Relaxed structures from a DFT study of these cases:
- a Ga dangling bond (backed by three N) with added F near the interface of SiO2 on the polar faces of GaN
- a Ga dangling bond (backed by three N) near the interface of SiO2 on the polar faces of GaN

They can include metastable forms and reference structures, such as a clean host or a free molecule. Learned potentials proposed many of the starting structures, and made any amorphous part.

A periodic cell (FGa79H6N75O73Si33, charge +1), relaxed in r2SCAN:
267
Lattice="11.4786 0 0 -0.4415 11.4701 0 0.483 -0.349 25.1699" pbc="T T T"
N 2.312 8.841 0.419
N 8.465 7.183 0.509
N 4.6 11.102 0.586
N 9.397 4.164 0.694
N 6.262 4.877 0.749
N 3.232 5.729 0.706
N 0.131 6.484 0.677
N 5.418 8.004 0.675
N 1.902 0.449 0.831
N 1.044 3.443 0.8
N 10.72 9.539 0.808
N 7.727 10.343 0.834
N 10.339 1.156 0.868
N 7.187 1.913 0.868
N 4.134 2.714 0.959
Ga 1.888 7.06 1.238
Ga 10.258 7.716 1.236
Ga 4.078 9.341 1.198
Ga 3.729 0.875 1.328
Ga 11.171 4.728 1.272
Ga 8.027 5.417 1.258
Ga 7.203 8.537 1.311
Ga 1.037 10.079 1.295
Ga 6.76 0.1 1.364
Ga 8.981 2.38 1.356
Ga 2.785 3.986 1.412
Ga 5.005 6.2 1.361
Ga 0.578 1.689 1.47
Ga 5.895 3.184 1.528
Ga 9.467 10.864 1.465
N 11.224 4.714 3.232
N 1.898 7.046 3.231
N 10.245 7.749 3.238
N 4.09 9.316 3.209
N 6.754 0.112 3.331
N 3.686 0.888 3.318
N 8.961 2.364 3.315
N 8.095 5.449 3.288
N 4.99 6.256 3.308
N 7.189 8.517 3.276
N 1.02 10.06 3.266
N 0.594 1.664 3.396
N 2.793 3.969 3.351
N 9.424 10.806 3.391
N 5.888 3.196 3.45
Ga 9.477 4.151 3.743
Ga 1.922 0.363 3.947
Ga 3.21 5.769 3.924
Ga 0.124 6.508 3.87
Ga 8.503 7.24 3.932
Ga 5.405 8.052 3.913
Ga 2.348 8.813 3.914
Ga 10.748 9.512 3.933
Ga 7.638 10.307 3.945
Ga 4.545 11.076 3.944
Ga 10.309 1.118 3.986
Ga 7.204 1.89 3.988
Ga 4.1 2.671 3.993
Ga 1.036 3.453 3.962
Ga 6.315 5.005 3.994
N 9.818 3.821 5.702
N 1.911 0.362 5.907
N 10.351 1.03 5.939
N 7.194 1.931 5.936
N 1.034 3.421 5.904
N 3.14 5.77 5.877
N 0.088 6.512 5.86
N 8.452 7.342 5.915
N 5.39 8.075 5.9
N 2.336 8.83 5.883
N 10.752 9.503 5.893
N 7.627 10.363 5.911
N 4.541 11.101 5.915
N 4.095 2.692 5.95
F 8.426 4.433 5.95
N 6.137 5.08 5.953
Ga 8.996 2.216 6.548
Ga 1.858 7.062 6.502
Ga 6.734 0.149 6.564
Ga 3.652 0.896 6.555
Ga 0.617 1.636 6.56
Ga 5.863 3.241 6.569
Ga 2.771 3.982 6.555
Ga 11.29 4.742 6.567
Ga 4.827 6.333 6.587
Ga 10.243 7.77 6.558
Ga 7.129 8.647 6.576
Ga 4.082 9.338 6.575
Ga 1.006 10.074 6.573
Ga 9.43 10.743 6.551
Ga 7.623 5.909 6.817
N 8.918 2.456 8.441
N 1.897 7.058 8.432
N 6.749 0.154 8.524
N 3.63 0.91 8.508
N 0.597 1.67 8.517
N 5.833 3.247 8.514
N 2.699 4.018 8.497
N 11.124 4.729 8.475
N 10.233 7.803 8.509
N 7.168 8.575 8.547
N 4.104 9.332 8.55
N 9.42 10.805 8.501
N 7.967 5.565 8.637
N 4.945 6.296 8.554
N 0.997 10.098 8.555
Ga 10.27 1.167 9.031
Ga 0.136 6.54 9.026
Ga 7.149 1.961 9.14
Ga 4.032 2.732 9.076
Ga 9.343 4.234 9.103
Ga 4.53 11.144 9.141
Ga 1.898 0.4 9.24
Ga 0.961 3.454 9.202
Ga 3.171 5.783 9.2
Ga 5.427 8.049 9.233
Ga 2.317 8.806 9.156
Ga 10.737 9.549 9.232
Ga 7.656 10.362 9.187
Ga 6.19 4.991 9.309
Ga 8.496 7.341 9.277
N 10.215 1.191 10.898
N 0.204 6.534 10.882
N 3.969 2.772 10.957
N 9.329 4.223 11.041
N 7.11 1.972 11.085
N 3.199 5.775 11.12
N 2.356 8.808 11.102
N 7.723 10.379 11.13
N 4.52 11.164 11.121
N 0.876 3.435 11.214
N 8.492 7.292 11.225
N 5.463 8.065 11.248
N 1.914 0.417 11.29
N 6.184 4.966 11.289
N 10.775 9.495 11.269
Ga 4.106 9.358 11.512
Ga 11.08 4.85 11.607
Ga 6.785 0.176 11.717
Ga 0.414 1.575 11.731
Ga 8.907 2.432 11.668
Ga 10.339 7.603 11.718
Ga 9.521 10.918 11.699
Ga 3.731 1.06 11.758
Ga 5.699 3.124 11.758
Ga 2.695 4.006 11.81
Ga 7.995 5.459 11.785
Ga 1.872 7.012 11.81
Ga 7.245 8.638 11.923
Ga 1.082 10.048 11.935
Ga 4.883 6.283 11.991
O 10.609 6.043 13.06
O 10.969 0.362 13.188
O 4.87 2.054 13.215
H 2.7 3.938 13.332
H 1.649 6.955 13.316
O 8.945 2.02 13.431
O 6.643 -0.14 13.457
O 8.173 5.284 13.566
O 7.392 8.956 13.707
O 1.468 9.793 13.675
O 4.793 6.384 13.808
Si 9.826 0.958 14.262
Si 9.588 5.581 14.258
Si 7.073 10.382 14.422
O 8.508 11.139 14.734
Si 4.953 2.443 14.824
O 6.054 3.653 14.869
O 3.158 8.095 14.906
O 10.138 4.26 14.976
Si 2.391 9.518 14.956
O 3.561 10.658 14.951
Si 3.922 6.688 15.14
O 3.501 2.93 15.333
O 2.807 5.502 15.333
O 9.608 6.846 15.267
O 10.58 1.697 15.479
O 0.977 3.518 15.697
O 6.111 10.27 15.732
O 5.431 1.22 15.752
Si 2.489 4.037 15.947
Si 10.892 3.222 15.955
O 7.365 5.858 16.027
Si 4.737 11.1 15.986
Si 6.773 4.33 16.164
O 1.549 9.6 16.317
Si 8.513 6.961 16.442
O 4.777 6.806 16.55
O 7.901 3.31 16.702
O 8.188 8.539 16.663
O 10.508 9.878 16.85
O 5.615 4.458 17.297
O 10.345 3.367 17.487
O 2.634 4.114 17.53
Si 0.497 9.602 17.517
Si 9.032 9.662 17.494
O 4.217 10.819 17.488
O 8.125 10.989 17.68
Si 5.266 5.948 17.863
O 9.115 6.477 17.864
Si 8.81 3.215 18.053
O 0.531 8.167 18.291
O 0.899 10.797 18.554
O 6.601 6.446 18.684
O 8.566 1.831 18.83
Si 2.75 4.871 18.934
O 4.063 5.828 18.93
Si 4.878 -0.171 19.02
Si 8.013 0.324 18.991
O 9.395 9.21 19.016
O 6.422 0.275 19.135
O 8.343 4.373 19.095
Si 8.132 5.982 19.06
O 1.457 5.804 19.209
O 3.991 1.164 19.287
Si 0.993 7.306 19.588
O 2.908 3.664 19.977
O 4.036 10.047 19.996
Si 1.197 -0.133 20.083
O 2.268 8.054 20.24
O 1.645 1.409 20.298
Si 3.127 2.103 20.297
O 8.153 11.089 20.339
Si 9.435 10.112 20.371
O 8.597 6.63 20.457
O 10.703 11.101 20.526
O 11.232 7.15 20.644
Si 2.883 9.381 20.932
O 1.702 10.478 21.069
Si 9.771 7.37 21.291
O 9.464 8.951 21.485
O 3.965 2.191 21.677
O 5.371 0.032 22.309
O 3.274 8.934 22.456
Si 4.851 1.465 22.793
O 9.68 6.739 22.814
O 5.754 8.938 23.387
O 4.935 4.452 23.505
O 11.084 4.564 23.537
O 2.34 5.024 23.546
O 1.143 7.637 23.469
O 6.068 2.223 23.569
O 9.791 2.202 23.619
O 8.383 4.404 23.633
O 6.983 6.531 23.647
O 1.145 1.17 23.7
Ga 5.612 10.678 23.748
O 7.8 -0.27 23.79
O 4.286 6.896 23.785
O 8.325 8.602 23.84
Si 2.309 8.688 23.753
O 9.923 10.617 23.805
O 3.726 1.007 23.945
Ga 0.776 5.895 23.878
Si 8.54 7.016 23.929
O 1.646 10.179 23.865
Si 9.809 3.745 24.031
Ga 6.62 3.991 23.954
Ga 10.881 0.856 24.056
Si 3.789 5.368 24.074
Si 5.749 7.539 24.069
Si 2.332 0.258 24.235
Si 8.455 10.142 24.226
H 1.557 3.022 24.947
H 7.602 1.534 25.013
H 11.152 9.304 24.96
H 4.713 2.389 25.114

A periodic cell (FGa79H6N75O73Si33, charge +1), relaxed in r2SCAN:
267
Lattice="11.4786 0 0 -0.4415 11.4701 0 0.483 -0.349 25.1699" pbc="T T T"
N 2.291 8.851 0.414
N 8.46 7.21 0.493
N 4.598 11.114 0.636
N 9.384 4.21 0.666
N 6.25 4.907 0.712
N 3.217 5.734 0.697
N 0.112 6.492 0.682
N 5.406 8.017 0.671
N 1.886 0.466 0.844
N 1.006 3.469 0.84
N 10.704 9.569 0.818
N 10.312 1.188 0.899
N 7.708 10.351 0.868
N 7.187 1.913 1.002
N 4.099 2.726 0.964
Ga 8.015 5.447 1.24
Ga 1.873 7.064 1.235
Ga 10.252 7.741 1.235
Ga 4.052 9.335 1.198
Ga 3.713 0.884 1.348
Ga 11.132 4.756 1.328
Ga 4.985 6.219 1.346
Ga 7.195 8.53 1.316
Ga 1.025 10.091 1.302
Ga 9.006 2.464 1.382
Ga 2.754 4.004 1.428
Ga 6.747 0.08 1.464
Ga 0.56 1.705 1.496
Ga 5.854 3.232 1.485
Ga 9.45 10.889 1.487
N 8.066 5.486 3.244
N 1.885 7.029 3.225
N 10.253 7.78 3.235
N 4.02 9.251 3.188
N 3.668 0.897 3.334
N 9.056 2.553 3.342
N 11.192 4.755 3.293
N 4.95 6.287 3.29
N 7.192 8.437 3.26
N 1.014 10.072 3.271
N 0.558 1.675 3.421
N 5.824 3.332 3.412
N 2.768 3.967 3.368
N 9.407 10.841 3.412
N 6.213 11.244 3.438
Ga 7.297 2.321 3.902
Ga 9.452 4.326 3.944
Ga 3.199 5.767 3.936
Ga 0.131 6.541 3.891
Ga 8.525 7.233 3.934
Ga 5.392 8.064 3.907
Ga 2.305 8.781 3.922
Ga 10.745 9.543 3.94
Ga 1.889 0.38 3.958
Ga 10.249 1.164 4.014
Ga 4.09 2.674 3.998
Ga 0.999 3.469 3.984
Ga 6.296 5.113 3.967
Ga 7.698 10.166 3.999
Ga 4.399 10.98 3.97
N 7.022 0.709 4.571
N 1.885 0.373 5.915
N 0.982 3.451 5.923
N 9.416 4.283 5.903
N 6.292 5.074 5.923
N 3.216 5.75 5.893
N 0.13 6.53 5.869
N 8.525 7.223 5.899
N 5.409 8.052 5.888
N 2.315 8.795 5.887
N 10.752 9.55 5.895
N 7.694 10.143 5.948
N 4.424 10.999 5.924
N 10.271 1.144 5.964
N 4.078 2.685 5.952
F 7.292 2.473 6.163
Ga 6.716 -0.063 6.328
Ga 11.188 4.77 6.545
Ga 1.893 7.027 6.517
Ga 10.27 7.788 6.541
Ga 3.64 0.871 6.566
Ga 0.611 1.653 6.572
Ga 9.205 2.554 6.632
Ga 2.715 3.994 6.564
Ga 8.063 5.498 6.616
Ga 4.947 6.318 6.585
Ga 7.188 8.444 6.6
Ga 4.059 9.254 6.595
Ga 1.011 10.067 6.58
Ga 9.406 10.781 6.556
Ga 5.662 3.451 6.661
N 6.77 0.161 8.342
N 1.928 7.038 8.443
N 3.635 0.901 8.507
N 0.607 1.66 8.525
N 8.948 2.459 8.487
N 5.819 3.249 8.532
N 2.708 4.004 8.502
N 11.143 4.713 8.485
N 4.979 6.265 8.547
N 10.26 7.79 8.495
N 9.44 10.802 8.495
N 8.029 5.495 8.572
N 7.186 8.528 8.553
N 4.122 9.299 8.558
N 1.014 10.083 8.558
Ga 10.283 1.146 9.043
Ga 0.159 6.521 9.023
Ga 7.159 1.934 9.075
Ga 4.02 2.716 9.095
Ga 7.658 10.344 9.11
Ga 4.565 11.133 9.07
Ga 1.907 0.383 9.247
Ga 0.968 3.45 9.213
Ga 9.38 4.236 9.174
Ga 3.205 5.765 9.201
Ga 8.515 7.278 9.223
Ga 5.451 8.017 9.234
Ga 2.329 8.789 9.165
Ga 10.746 9.531 9.223
Ga 6.262 5.002 9.289
N 10.235 1.178 10.905
N 0.226 6.519 10.883
N 7.124 1.949 11.029
N 3.978 2.758 10.966
N 9.357 4.207 11.095
N 3.224 5.759 11.119
N 2.373 8.797 11.108
N 7.728 10.367 11.066
N 4.547 11.155 11.061
N 0.895 3.421 11.229
N 8.511 7.264 11.188
N 5.478 8.046 11.241
N 1.931 0.4 11.295
N 6.216 4.954 11.278
N 10.785 9.482 11.26
Ga 4.131 9.351 11.477
Ga 11.11 4.843 11.636
Ga 6.803 0.156 11.678
Ga 3.757 1.038 11.742
Ga 0.43 1.56 11.744
Ga 8.914 2.409 11.661
Ga 5.723 3.108 11.73
Ga 10.349 7.589 11.7
Ga 9.525 10.9 11.678
Ga 2.713 3.995 11.821
Ga 8.017 5.451 11.802
Ga 1.895 6.998 11.81
Ga 7.269 8.622 11.874
Ga 1.092 10.03 11.938
Ga 4.907 6.267 11.989
O 10.627 6.057 13.069
O 10.964 0.341 13.188
O 4.906 2.041 13.202
H 2.727 3.935 13.342
H 1.679 6.926 13.316
O 6.647 -0.176 13.414
O 8.922 1.988 13.421
O 8.185 5.31 13.585
O 7.437 8.947 13.66
O 1.461 9.767 13.678
O 4.804 6.377 13.806
Si 9.819 0.939 14.256
Si 9.609 5.588 14.266
Si 7.08 10.358 14.39
O 8.499 11.127 14.738
Si 4.978 2.428 14.813
O 6.073 3.644 14.869
O 3.162 8.08 14.917
O 3.554 10.648 14.948
O 10.16 4.252 14.958
Si 2.39 9.501 14.956
Si 3.933 6.675 15.139
O 3.525 2.911 15.328
O 2.825 5.483 15.334
O 9.635 6.837 15.292
O 10.576 1.689 15.466
O 5.456 1.197 15.731
O 0.995 3.492 15.684
O 6.105 10.233 15.691
Si 10.905 3.21 15.942
Si 2.506 4.015 15.941
O 7.379 5.851 16.038
Si 4.747 11.08 15.97
Si 6.787 4.322 16.165
O 1.546 9.589 16.316
O 4.792 6.794 16.547
Si 8.525 6.956 16.452
O 7.916 3.304 16.701
O 8.189 8.533 16.658
O 10.502 9.884 16.849
O 5.627 4.446 17.296
O 10.361 3.361 17.476
O 2.637 4.095 17.526
Si 0.491 9.604 17.513
Si 9.024 9.662 17.488
O 4.242 10.81 17.48
O 8.106 10.982 17.677
Si 5.275 5.936 17.862
O 9.124 6.483 17.878
Si 8.829 3.21 18.049
O 0.522 8.172 18.294
O 0.9 10.803 18.544
O 6.607 6.431 18.692
O 8.583 1.826 18.826
Si 2.751 4.865 18.925
O 4.067 5.818 18.921
Si 4.878 -0.166 19.012
Si 8.009 0.327 18.989
O 9.386 9.211 19.011
O 6.419 0.293 19.142
O 8.364 4.368 19.094
Si 8.141 5.976 19.068
O 1.46 5.804 19.194
O 3.985 1.167 19.27
Si 0.995 7.305 19.583
O 2.906 3.665 19.977
O 4.029 10.061 19.999
Si 1.191 -0.13 20.072
O 2.274 8.052 20.23
O 1.645 1.408 20.297
Si 3.127 2.103 20.289
O 8.145 11.087 20.337
Si 9.431 10.116 20.363
O 8.602 6.628 20.465
O 10.693 11.115 20.506
O 11.239 7.146 20.645
Si 2.874 9.384 20.927
O 1.683 10.47 21.061
Si 9.778 7.377 21.289
O 9.476 8.96 21.48
O 3.969 2.184 21.668
O 5.371 0.037 22.338
O 3.251 8.939 22.456
Si 4.842 1.472 22.803
O 9.678 6.771 22.821
O 5.729 8.972 23.41
O 4.921 4.467 23.477
O 11.07 4.579 23.497
O 2.325 5.042 23.541
O 1.117 7.651 23.479
O 6.048 2.234 23.595
O 9.769 2.218 23.63
O 8.367 4.414 23.595
O 6.979 6.568 23.632
O 1.126 1.195 23.728
O 4.281 6.908 23.784
O 8.306 8.647 23.837
Si 2.284 8.704 23.752
O 9.907 10.645 23.841
Ga 5.607 10.709 23.794
O 7.788 -0.218 23.852
Ga 6.609 4.011 23.923
Ga 0.756 5.902 23.881
Si 8.532 7.062 23.922
O 1.631 10.199 23.869
O 3.709 1.021 23.951
Si 9.795 3.772 24.007
Ga 10.862 0.885 24.082
Si 3.777 5.379 24.062
Si 5.738 7.561 24.067
Si 2.314 0.276 24.249
Si 8.436 10.176 24.262
H 1.505 3.057 24.986
H 11.131 9.343 24.971
H 7.62 1.473 25.144
H 4.658 2.394 25.117

A periodic cell (FGa79H6N75O73Si33, charge +1), relaxed in r2SCAN:
267
Lattice="11.4786 0 0 -0.4415 11.4701 0 0.483 -0.349 25.1699" pbc="T T T"
N 2.278 8.846 0.426
N 8.439 7.208 0.489
N 4.568 11.107 0.582
N 9.348 4.177 0.696
N 6.206 4.88 0.715
N 3.192 5.733 0.7
N 0.09 6.474 0.712
N 5.39 8.011 0.667
N 1.865 0.46 0.835
N 0.98 3.47 0.849
N 10.689 9.549 0.822
N 7.703 10.351 0.828
N 10.308 1.167 0.874
N 7.151 1.914 0.853
N 4.077 2.723 0.954
Ga 7.965 5.443 1.204
Ga 1.854 7.063 1.247
Ga 10.229 7.726 1.249
Ga 4.049 9.344 1.194
Ga 3.696 0.878 1.325
Ga 8.941 2.388 1.347
Ga 4.964 6.208 1.346
Ga 7.175 8.547 1.305
Ga 1.007 10.088 1.303
Ga 6.73 0.101 1.356
Ga 2.736 4.001 1.425
Ga 11.092 4.737 1.351
Ga 0.543 1.7 1.485
Ga 5.851 3.184 1.493
Ga 9.437 10.877 1.476
N 7.988 5.515 3.197
N 1.87 7.049 3.238
N 4.071 9.317 3.202
N 6.725 0.103 3.322
N 3.655 0.887 3.316
N 8.908 2.367 3.305
N 11.078 4.711 3.342
N 4.945 6.268 3.291
N 10.231 7.761 3.255
N 7.17 8.533 3.267
N 0.999 10.072 3.273
N 0.562 1.681 3.414
N 5.845 3.188 3.414
N 2.736 3.983 3.365
N 9.403 10.833 3.406
Ga 9.248 4.184 3.748
Ga 6.255 5.004 3.948
Ga 3.185 5.78 3.936
Ga 0.107 6.519 3.909
Ga 8.48 7.253 3.921
Ga 5.391 8.054 3.905
Ga 2.332 8.823 3.911
Ga 10.727 9.532 3.941
Ga 4.52 11.075 3.939
Ga 1.892 0.377 3.956
Ga 10.27 1.158 3.994
Ga 7.153 1.876 3.97
Ga 4.06 2.673 3.974
Ga 0.969 3.476 3.985
Ga 7.618 10.311 3.951
N 8.795 4.073 5.72
N 1.884 0.387 5.917
N 7.147 1.898 5.918
N 4.094 2.664 5.931
N 1.071 3.442 5.926
N 6.159 5.011 5.901
F 10.012 4.988 5.919
N 3.198 5.776 5.894
N 0.247 6.622 5.898
N 8.487 7.256 5.9
N 5.419 8.063 5.888
N 2.38 8.892 5.88
N 10.744 9.546 5.901
N 7.635 10.328 5.916
N 4.545 11.103 5.909
N 10.298 1.162 5.954
Ga 5.847 3.204 6.548
Ga 1.989 7.144 6.525
Ga 10.272 7.78 6.549
Ga 9.419 10.805 6.543
Ga 6.741 0.114 6.564
Ga 3.645 0.881 6.556
Ga 0.602 1.671 6.585
Ga 8.901 2.319 6.568
Ga 2.848 3.973 6.555
Ga 7.823 5.576 6.617
Ga 4.923 6.308 6.579
Ga 7.182 8.56 6.565
Ga 4.131 9.343 6.574
Ga 1.01 10.091 6.58
Ga 0.227 4.889 6.736
N 6.776 0.146 8.521
N 3.651 0.903 8.509
N 0.622 1.676 8.538
N 8.944 2.453 8.466
N 5.857 3.23 8.496
N 2.737 4.016 8.501
N 11.213 4.734 8.541
N 8.032 5.508 8.541
N 4.996 6.283 8.543
N 1.956 7.067 8.453
N 10.271 7.799 8.501
N 7.206 8.56 8.533
N 4.143 9.328 8.549
N 9.445 10.816 8.493
N 1.024 10.095 8.562
Ga 10.291 1.169 9.039
Ga 7.171 1.952 9.145
Ga 4.067 2.723 9.079
Ga 9.393 4.23 9.106
Ga 0.188 6.578 9.064
Ga 4.558 11.14 9.14
Ga 3.229 5.78 9.205
Ga 8.519 7.292 9.208
Ga 5.469 8.038 9.221
Ga 2.358 8.818 9.172
Ga 10.754 9.551 9.224
Ga 7.684 10.345 9.173
Ga 1.921 0.396 9.251
Ga 1.021 3.436 9.264
Ga 6.258 4.981 9.259
N 10.249 1.19 10.907
N 0.247 6.544 10.91
N 4 2.765 10.958
N 9.378 4.218 11.043
N 7.141 1.966 11.086
N 3.238 5.772 11.121
N 2.394 8.809 11.116
N 7.753 10.372 11.117
N 4.55 11.162 11.117
N 8.521 7.273 11.178
N 5.498 8.059 11.236
N 1.943 0.412 11.301
N 0.918 3.429 11.259
N 6.226 4.959 11.257
N 10.8 9.494 11.262
Ga 4.149 9.355 11.514
Ga 11.12 4.854 11.625
Ga 6.817 0.167 11.71
Ga 8.939 2.43 11.669
Ga 5.732 3.122 11.748
Ga 10.356 7.604 11.708
Ga 9.546 10.914 11.696
Ga 3.764 1.055 11.766
Ga 0.442 1.565 11.757
Ga 2.744 4.007 11.828
Ga 8.032 5.452 11.769
Ga 1.919 7.012 11.826
Ga 7.283 8.624 11.896
Ga 1.108 10.04 11.94
Ga 4.929 6.276 11.978
O 10.627 6.046 13.066
O 10.987 0.351 13.196
O 4.894 2.041 13.213
H 2.781 3.948 13.347
H 1.7 6.93 13.331
O 6.657 -0.165 13.445
O 8.958 2.006 13.43
O 8.188 5.287 13.553
O 7.429 8.942 13.685
O 1.468 9.768 13.681
O 4.818 6.387 13.795
Si 9.838 0.945 14.265
Si 9.6 5.578 14.257
Si 7.089 10.36 14.41
O 8.517 11.129 14.735
Si 4.969 2.425 14.823
O 6.067 3.638 14.871
O 3.174 8.082 14.914
O 10.143 4.252 14.972
Si 2.397 9.501 14.96
O 3.562 10.646 14.955
Si 3.946 6.677 15.131
O 3.515 2.907 15.335
O 2.838 5.484 15.322
O 9.619 6.838 15.27
O 10.591 1.689 15.481
O 5.45 1.198 15.745
O 0.989 3.513 15.68
O 6.117 10.24 15.712
Si 10.903 3.216 15.95
Si 2.504 4.024 15.937
O 7.38 5.839 16.025
Si 4.751 11.079 15.982
Si 6.785 4.313 16.166
O 1.548 9.58 16.317
Si 8.521 6.949 16.442
O 4.8 6.793 16.54
O 7.912 3.293 16.705
O 8.187 8.526 16.659
O 10.501 9.874 16.847
O 5.626 4.444 17.297
O 10.359 3.36 17.484
O 2.634 4.107 17.521
Si 0.49 9.593 17.512
Si 9.024 9.654 17.49
O 4.238 10.802 17.487
O 8.108 10.976 17.679
Si 5.276 5.936 17.858
O 9.124 6.469 17.864
Si 8.825 3.203 18.053
O 0.517 8.162 18.292
O 0.898 10.791 18.543
O 6.609 6.432 18.682
O 8.581 1.818 18.83
Si 2.752 4.869 18.923
O 4.067 5.824 18.917
Si 4.876 -0.175 19.02
Si 8.008 0.318 18.993
O 9.386 9.201 19.011
O 6.417 0.284 19.144
O 8.357 4.363 19.094
Si 8.141 5.971 19.059
O 1.461 5.803 19.198
O 3.98 1.157 19.273
Si 0.989 7.301 19.586
O 2.908 3.663 19.966
O 4.026 10.049 20.002
Si 1.187 -0.132 20.067
O 2.259 8.058 20.236
O 1.63 1.412 20.274
Si 3.114 2.1 20.28
O 8.143 11.075 20.339
Si 9.43 10.106 20.364
O 8.599 6.625 20.455
O 10.691 11.106 20.505
O 11.234 7.134 20.646
Si 2.866 9.385 20.934
O 1.687 10.485 21.063
Si 9.773 7.365 21.289
O 9.478 8.949 21.479
O 3.938 2.18 21.668
O 5.342 0.027 22.304
O 3.231 8.933 22.465
Si 4.82 1.459 22.788
O 9.663 6.747 22.815
O 5.718 8.942 23.378
O 4.888 4.449 23.484
O 11.047 4.566 23.536
O 2.299 5.03 23.549
O 1.101 7.636 23.501
O 6.034 2.221 23.561
O 9.756 2.203 23.628
O 8.345 4.397 23.625
O 6.962 6.546 23.636
O 1.118 1.189 23.707
Ga 5.584 10.68 23.746
O 7.77 -0.258 23.79
O 4.26 6.895 23.784
O 8.293 8.627 23.81
Si 2.267 8.694 23.762
O 9.9 10.63 23.804
O 3.697 1 23.941
Ga 6.577 3.992 23.931
Ga 0.735 5.888 23.906
Si 8.516 7.045 23.915
O 1.604 10.185 23.871
Si 9.772 3.75 24.031
Ga 10.857 0.868 24.062
Si 3.751 5.369 24.068
Si 5.721 7.544 24.061
Si 2.297 0.265 24.239
Si 8.43 10.159 24.221
H 7.575 1.527 24.997
H 1.471 3.074 24.993
H 11.119 9.313 24.973
H 4.633 2.401 25.107
